Relaxed surfaces of Fe11O12 (P-1)

Miller indices refer to the conventional cell with roughly a = 6.2 Å, b = 6.8 Å, c = 6.9 Å, alpha = 71.8°, beta = 63.6°, gamma = 76.3°. A slab's termination, or an adsorbate's site, needn't be the most stable one. Unless it was free, the lattice is the bulk crystal's, which may come from another functional.

A (010) slab with H added as an adsorbate (44 Fe, 1 H and 48 O atoms, net moment 1 μB), relaxed in r2SCAN+U with the first 30 atoms held:
93
Lattice="6.153 0 0 0.2419 12.0564 0 0 0 25.1324" pbc="T T F"
O 2.11 4.676 5.736
O 5.307 10.703 5.735
O 4.278 1.525 5.848
O 1.246 1.646 5.829
O 5.234 4.69 5.847
O 1.321 7.551 5.847
O 4.444 7.674 5.832
O 2.276 10.717 5.846
Fe 5.903 2.85 5.89
Fe 2.944 8.877 5.891
Fe 2.85 2.898 6.043
Fe 3.58 5.929 5.952
Fe 6.048 8.926 6.045
Fe 0.622 11.957 5.951
Fe 0.648 5.756 6.19
Fe 3.844 11.786 6.187
O 3.245 0.035 8.05
Fe 4.719 1.423 8.141
Fe 1.643 1.655 8.07
O 6.074 2.95 8.123
Fe 4.834 4.542 8.102
O 0.291 6.063 8.051
Fe 1.765 7.452 8.141
Fe 4.84 7.682 8.072
O 3.119 8.98 8.124
Fe 1.877 10.571 8.101
O 0.341 0.08 8.151
O 3.187 2.963 8.17
O 3.541 6.108 8.153
O 0.231 8.992 8.169
Fe 3.255 3.07 10.145
Fe 0.304 9.09 10.146
Fe 0.212 3 10.165
Fe 0.31 5.93 10.203
Fe 3.288 6.009 10.207
Fe 3.411 9.027 10.163
Fe 0.333 12.037 10.203
Fe 3.501 11.958 10.203
O 1.829 1.48 10.316
O 4.72 1.549 10.275
O 4.753 4.445 10.312
O 5.033 7.517 10.318
O 1.763 7.584 10.279
O 1.795 10.475 10.317
O 1.774 4.473 10.405
O 4.972 10.503 10.414
O 3.265 3.013 12.219
O 0.316 9.05 12.231
O 0.285 3.045 12.314
O 3.219 6.007 12.308
O 3.488 9.076 12.312
O 0.249 12.03 12.321
Fe 1.744 1.486 12.425
Fe 4.728 1.564 12.428
O 0.328 5.939 12.36
Fe 4.963 7.501 12.422
O 3.506 11.958 12.363
Fe 1.787 4.429 12.488
Fe 4.827 4.499 12.48
Fe 1.782 7.583 12.455
Fe 1.868 10.519 12.473
Fe 4.988 10.452 12.487
O 1.857 4.507 14.449
Fe 3.26 0.053 14.475
O 1.479 1.376 14.482
Fe 0.189 2.969 14.522
O 5.127 4.561 14.504
Fe 0.375 6.114 14.508
O 4.733 7.434 14.484
Fe 3.416 8.96 14.464
O 5.034 10.561 14.474
O 4.724 1.434 14.584
Fe 3.391 5.848 14.563
O 1.914 7.452 14.62
O 2.171 10.541 14.554
Fe 0.411 11.87 14.558
Fe 4.344 1.746 16.44
Fe 1.279 7.756 16.548
Fe 2.117 4.624 16.581
Fe 4.665 7.557 16.645
Fe 5.331 10.621 16.638
Fe 1.402 1.636 16.665
Fe 5.183 4.62 16.74
O 0.636 5.894 16.735
Fe 2.282 10.843 16.694
O 5.896 2.797 16.811
O 3.719 5.875 16.805
O 0.736 11.94 16.776
O 3.911 12.014 16.815
O 2.893 2.843 16.897
O 2.958 8.948 17.129
O 5.969 8.88 17.122
H 3.048 8.885 18.089

A (010) slab with H added as an adsorbate (44 Fe, 1 H and 48 O atoms, net moment 1 μB), relaxed in r2SCAN+U with the first 30 atoms held:
93
Lattice="6.153 0 0 0.2419 12.0564 0 0 0 25.1324" pbc="T T F"
O 2.11 4.676 5.736
O 5.307 10.703 5.735
O 4.278 1.525 5.848
O 1.246 1.646 5.829
O 5.234 4.69 5.847
O 1.321 7.551 5.847
O 4.444 7.674 5.832
O 2.276 10.717 5.846
Fe 5.903 2.85 5.89
Fe 2.944 8.877 5.891
Fe 2.85 2.898 6.043
Fe 3.58 5.929 5.952
Fe 6.048 8.926 6.045
Fe 0.622 11.957 5.951
Fe 0.648 5.756 6.19
Fe 3.844 11.786 6.187
O 3.245 0.035 8.05
Fe 4.719 1.423 8.141
Fe 1.643 1.655 8.07
O 6.074 2.95 8.123
Fe 4.834 4.542 8.102
O 0.291 6.063 8.051
Fe 1.765 7.452 8.141
Fe 4.84 7.682 8.072
O 3.119 8.98 8.124
Fe 1.877 10.571 8.101
O 0.341 0.08 8.151
O 3.187 2.963 8.17
O 3.541 6.108 8.153
O 0.231 8.992 8.169
Fe 3.249 3.07 10.146
Fe 0.305 9.092 10.145
Fe 0.212 2.997 10.169
Fe 0.305 5.929 10.203
Fe 3.286 6.006 10.207
Fe 3.41 9.025 10.162
Fe 0.336 12.037 10.201
Fe 3.5 11.962 10.203
O 1.832 1.484 10.32
O 4.716 1.551 10.276
O 4.75 4.444 10.315
O 5.029 7.517 10.323
O 1.764 7.581 10.273
O 1.8 10.472 10.312
O 1.771 4.473 10.41
O 4.968 10.5 10.406
O 3.258 3.017 12.226
O 0.32 9.049 12.223
O 0.295 3.036 12.32
O 3.205 6.007 12.314
O 3.479 9.079 12.33
O 0.268 12.03 12.298
Fe 1.766 1.488 12.436
Fe 4.732 1.571 12.436
O 0.317 5.939 12.355
Fe 4.944 7.509 12.437
Fe 1.777 7.577 12.431
O 3.511 11.954 12.366
Fe 1.777 4.429 12.504
Fe 4.82 4.494 12.467
Fe 4.983 10.443 12.466
Fe 1.883 10.519 12.483
O 5.09 10.535 14.44
Fe 0.47 11.877 14.449
Fe 3.346 0.111 14.492
O 1.534 1.352 14.542
Fe 0.202 2.964 14.525
O 1.838 4.535 14.477
O 5.094 4.552 14.489
Fe 0.297 6.067 14.496
O 4.677 7.423 14.483
Fe 3.383 8.976 14.534
O 4.883 1.365 14.554
Fe 3.369 5.838 14.584
O 1.772 7.472 14.577
O 2.184 10.605 14.587
Fe 1.391 7.76 16.438
Fe 4.385 1.781 16.506
Fe 5.421 10.636 16.46
Fe 1.482 1.742 16.663
O 6.037 2.898 16.742
Fe 2.114 4.614 16.667
Fe 5.208 4.641 16.734
Fe 4.646 7.6 16.692
O 3.741 5.879 16.784
O 0.679 6.002 16.773
O 2.958 8.763 16.847
Fe 2.533 10.638 16.768
O 3.98 11.932 16.758
O 6.107 8.884 16.89
O 2.921 2.91 17.112
O 0.902 11.858 17.191
H 0.724 11.948 18.134

A (010) slab with H added as an adsorbate (44 Fe, 1 H and 48 O atoms, net moment 1 μB), relaxed in r2SCAN+U with the first 30 atoms held:
93
Lattice="6.153 0 0 0.2419 12.0564 0 0 0 25.1324" pbc="T T F"
O 2.11 4.676 5.736
O 5.307 10.703 5.735
O 4.278 1.525 5.848
O 1.246 1.646 5.829
O 5.234 4.69 5.847
O 1.321 7.551 5.847
O 4.444 7.674 5.832
O 2.276 10.717 5.846
Fe 5.903 2.85 5.89
Fe 2.944 8.877 5.891
Fe 2.85 2.898 6.043
Fe 3.58 5.929 5.952
Fe 6.048 8.926 6.045
Fe 0.622 11.957 5.951
Fe 0.648 5.756 6.19
Fe 3.844 11.786 6.187
O 3.245 0.035 8.05
Fe 4.719 1.423 8.141
Fe 1.643 1.655 8.07
O 6.074 2.95 8.123
Fe 4.834 4.542 8.102
O 0.291 6.063 8.051
Fe 1.765 7.452 8.141
Fe 4.84 7.682 8.072
O 3.119 8.98 8.124
Fe 1.877 10.571 8.101
O 0.341 0.08 8.151
O 3.187 2.963 8.17
O 3.541 6.108 8.153
O 0.231 8.992 8.169
Fe 3.252 3.067 10.147
Fe 0.302 9.095 10.146
Fe 0.214 2.998 10.165
Fe 0.31 5.93 10.202
Fe 3.287 6.007 10.205
Fe 3.414 9.029 10.166
Fe 0.334 12.036 10.207
Fe 3.508 11.958 10.201
O 1.832 1.48 10.316
O 4.72 1.553 10.277
O 4.751 4.444 10.311
O 5.033 7.516 10.318
O 1.766 7.585 10.275
O 1.799 10.472 10.315
O 1.774 4.472 10.407
O 4.974 10.499 10.416
O 3.262 3.015 12.224
O 0.318 9.048 12.233
O 0.29 3.044 12.317
O 3.211 6.008 12.31
O 3.489 9.079 12.326
O 0.261 12.023 12.321
Fe 1.749 1.485 12.422
Fe 4.738 1.567 12.438
O 0.328 5.94 12.354
Fe 4.951 7.506 12.425
Fe 1.784 7.584 12.431
O 3.525 11.954 12.353
Fe 1.783 4.426 12.496
Fe 4.823 4.494 12.463
Fe 4.993 10.45 12.5
Fe 1.877 10.52 12.472
Fe 3.277 0.1 14.441
O 1.53 1.392 14.495
Fe 0.238 2.978 14.534
O 1.85 4.534 14.475
O 5.1 4.553 14.482
Fe 0.31 6.074 14.49
O 4.703 7.414 14.474
Fe 3.424 8.982 14.524
O 2.192 10.599 14.533
O 5.04 10.559 14.496
O 4.805 1.346 14.581
Fe 3.376 5.84 14.574
O 1.803 7.459 14.576
Fe 0.453 11.894 14.555
Fe 4.278 1.975 16.362
Fe 1.521 7.71 16.454
Fe 5.484 10.559 16.547
O 6.014 2.953 16.704
Fe 2.084 4.551 16.67
Fe 5.222 4.697 16.729
Fe 4.713 7.576 16.665
Fe 2.293 10.608 16.71
Fe 1.356 1.577 16.758
O 3.709 5.886 16.772
O 0.705 5.994 16.784
O 3.067 8.826 16.775
O 6.208 8.805 16.894
O 0.843 11.843 16.851
O 3.976 11.864 17.102
O 2.778 2.816 17.15
H 3.787 0 18.045

A (010) slab with H added as an adsorbate (44 Fe, 1 H and 48 O atoms, net moment 1 μB), relaxed in r2SCAN+U with the first 30 atoms held:
93
Lattice="6.153 0 0 0.2419 12.0564 0 0 0 25.1324" pbc="T T F"
O 2.11 4.676 5.736
O 5.307 10.703 5.735
O 4.278 1.525 5.848
O 1.246 1.646 5.829
O 5.234 4.69 5.847
O 1.321 7.551 5.847
O 4.444 7.674 5.832
O 2.276 10.717 5.846
Fe 5.903 2.85 5.89
Fe 2.944 8.877 5.891
Fe 2.85 2.898 6.043
Fe 3.58 5.929 5.952
Fe 6.048 8.926 6.045
Fe 0.622 11.957 5.951
Fe 0.648 5.756 6.19
Fe 3.844 11.786 6.187
O 3.245 0.035 8.05
Fe 4.719 1.423 8.141
Fe 1.643 1.655 8.07
O 6.074 2.95 8.123
Fe 4.834 4.542 8.102
O 0.291 6.063 8.051
Fe 1.765 7.452 8.141
Fe 4.84 7.682 8.072
O 3.119 8.98 8.124
Fe 1.877 10.571 8.101
O 0.341 0.08 8.151
O 3.187 2.963 8.17
O 3.541 6.108 8.153
O 0.231 8.992 8.169
Fe 3.254 3.072 10.146
Fe 0.298 9.091 10.146
Fe 0.213 3 10.165
Fe 0.306 5.931 10.204
Fe 3.291 6.009 10.208
Fe 3.412 9.024 10.165
Fe 0.331 12.036 10.205
Fe 3.504 11.96 10.201
O 1.83 1.479 10.318
O 4.72 1.551 10.273
O 4.753 4.443 10.312
O 5.031 7.516 10.321
O 1.762 7.585 10.278
O 1.795 10.473 10.315
O 1.773 4.474 10.406
O 4.97 10.502 10.415
O 3.264 3.015 12.221
O 0.309 9.051 12.227
O 0.289 3.043 12.317
O 3.227 6 12.308
O 3.492 9.072 12.321
O 0.246 12.034 12.325
Fe 1.749 1.485 12.425
Fe 4.73 1.565 12.423
O 0.322 5.933 12.359
Fe 4.962 7.508 12.439
Fe 1.781 7.586 12.441
O 3.519 11.961 12.359
Fe 1.784 4.434 12.488
Fe 4.831 4.494 12.48
Fe 4.982 10.446 12.494
Fe 1.869 10.517 12.458
Fe 3.251 0.052 14.475
O 1.48 1.386 14.497
Fe 0.204 2.968 14.527
O 1.858 4.506 14.455
O 5.133 4.556 14.516
Fe 3.402 5.839 14.543
Fe 0.365 6.121 14.512
O 4.751 7.43 14.511
Fe 3.397 8.975 14.515
O 2.143 10.583 14.501
O 5.045 10.553 14.498
Fe 0.422 11.883 14.544
O 4.723 1.436 14.576
O 1.902 7.414 14.557
Fe 4.322 1.794 16.413
Fe 2.088 4.604 16.58
Fe 4.618 7.552 16.641
Fe 1.602 7.665 16.558
Fe 5.3 10.737 16.584
Fe 1.408 1.561 16.699
Fe 5.218 4.621 16.74
Fe 2.314 10.685 16.701
O 3.637 0.012 16.802
O 5.91 2.788 16.808
O 3.725 5.838 16.797
O 0.646 5.959 16.775
O 3.125 8.935 16.77
O 0.799 11.855 16.839
O 2.858 2.843 16.915
O 6.097 8.907 17.233
H 6.143 8.943 18.195

A (010) slab (44 Fe and 48 O atoms), relaxed in r2SCAN+U with the first 30 atoms held:
92
Lattice="6.153 0 0 0.2419 12.0564 0 0 0 25.1324" pbc="T T F"
O 2.11 4.676 5.736
O 5.307 10.703 5.735
O 4.278 1.525 5.848
O 1.246 1.646 5.829
O 5.234 4.69 5.847
O 1.321 7.551 5.847
O 4.444 7.674 5.832
O 2.276 10.717 5.846
Fe 5.903 2.85 5.89
Fe 2.944 8.877 5.891
Fe 2.85 2.898 6.043
Fe 3.58 5.929 5.952
Fe 6.048 8.926 6.045
Fe 0.622 11.957 5.951
Fe 0.648 5.756 6.19
Fe 3.844 11.786 6.187
O 3.245 0.035 8.05
Fe 4.719 1.423 8.141
Fe 1.643 1.655 8.07
O 6.074 2.95 8.123
Fe 4.834 4.542 8.102
O 0.291 6.063 8.051
Fe 1.765 7.452 8.141
Fe 4.84 7.682 8.072
O 3.119 8.98 8.124
Fe 1.877 10.571 8.101
O 0.341 0.08 8.151
O 3.187 2.963 8.17
O 3.541 6.108 8.153
O 0.231 8.992 8.169
Fe 3.254 3.066 10.146
Fe 0.298 9.094 10.146
Fe 0.213 2.999 10.166
Fe 0.306 5.931 10.203
Fe 3.288 6.008 10.206
Fe 3.411 9.028 10.166
Fe 0.332 12.037 10.205
Fe 3.502 11.96 10.203
O 1.831 1.484 10.317
O 4.719 1.553 10.275
O 4.751 4.445 10.315
O 5.029 7.513 10.318
O 1.763 7.582 10.275
O 1.795 10.473 10.314
O 1.773 4.474 10.41
O 4.97 10.502 10.41
O 3.266 3.016 12.225
O 0.311 9.045 12.225
O 0.288 3.046 12.32
O 3.208 6.006 12.317
O 3.486 9.074 12.32
O 0.252 12.034 12.317
Fe 1.751 1.482 12.43
Fe 4.733 1.559 12.432
O 0.32 5.937 12.36
Fe 4.949 7.51 12.43
Fe 1.778 7.587 12.432
O 3.517 11.965 12.36
Fe 1.785 4.425 12.488
Fe 4.826 4.491 12.47
Fe 1.87 10.52 12.469
Fe 4.983 10.453 12.489
Fe 3.274 0.039 14.494
O 1.498 1.383 14.483
Fe 0.205 2.948 14.532
O 1.853 4.527 14.465
O 5.118 4.54 14.512
Fe 0.319 6.067 14.494
O 4.696 7.411 14.483
Fe 3.402 8.977 14.532
O 2.162 10.568 14.511
O 5.05 10.555 14.465
O 4.748 1.427 14.585
Fe 3.396 5.836 14.565
O 1.794 7.455 14.584
Fe 0.44 11.865 14.565
Fe 4.392 1.734 16.447
Fe 1.438 7.763 16.446
Fe 2.19 4.594 16.59
Fe 5.388 10.621 16.59
Fe 1.46 1.563 16.684
Fe 5.293 4.642 16.745
Fe 4.659 7.59 16.683
Fe 2.339 10.671 16.744
O 5.96 2.801 16.789
O 3.795 5.845 16.804
O 0.764 5.968 16.788
O 3.007 8.83 16.787
O 0.839 11.873 16.804
O 3.963 11.995 16.788
O 2.93 2.816 16.902
O 6.128 8.844 16.901
